Relaxed structures: P63mc AlN(11-20) on Pna21 CdP2(100)

1 cell of AlN(11-20) on 1 of CdP2(100), with [0001] along [001]; the film is strained by +4.0% and +0.6% in the plane and −0.9% along its normal. The learned potential PET-MAD placed the film on the substrate, for up to three pairs of terminations. DFT then relaxed up to 6 Å on each side of the interface, with the rest of the substrate held and the rest of the film rigid, and the same atoms of each slab alone.

The strained slab of P63mc AlN(11-20) alone (24 Al and 24 N atoms), relaxed in r2SCAN+rVV10:
48
Lattice="5.1701 0 0 0 5.4024 0 0 0 30.24" pbc="T T F"
N 4.139 0.67 6.712
N 1.554 2.411 6.712
Al 0.746 0.815 6.874
Al 3.331 2.266 6.874
N 4.091 3.35 8.19
Al 0.863 3.356 8.152
N 1.506 5.134 8.19
Al 3.448 5.128 8.152
N 4.075 0.639 9.74
N 1.49 2.442 9.741
Al 0.85 0.646 9.754
Al 3.435 2.436 9.754
Al 0.85 3.344 11.274
N 4.079 3.349 11.279
N 1.494 5.135 11.279
Al 3.435 5.14 11.274
Al 0.849 0.643 12.814
N 4.078 0.647 12.814
N 1.492 2.434 12.815
Al 3.433 2.438 12.814
Al 0.849 3.344 14.351
N 4.078 3.348 14.351
N 1.492 5.136 14.352
Al 3.433 5.14 14.351
Al 0.849 0.643 15.889
N 4.078 0.647 15.888
N 1.492 2.434 15.889
Al 3.433 2.438 15.888
Al 0.849 3.344 17.426
N 4.078 3.348 17.425
N 1.492 5.136 17.426
Al 3.433 5.14 17.425
Al 0.848 0.644 18.958
N 4.08 0.648 18.959
N 1.494 2.433 18.959
Al 3.433 2.437 18.958
Al 0.851 3.349 20.476
N 4.077 3.339 20.494
N 1.491 5.144 20.494
Al 3.435 5.136 20.476
N 4.092 0.651 22.045
N 1.506 2.432 22.046
Al 0.863 0.656 22.079
Al 3.447 2.426 22.079
Al 0.745 3.521 23.355
Al 3.33 4.964 23.352
N 4.143 3.373 23.513
N 1.557 5.112 23.513
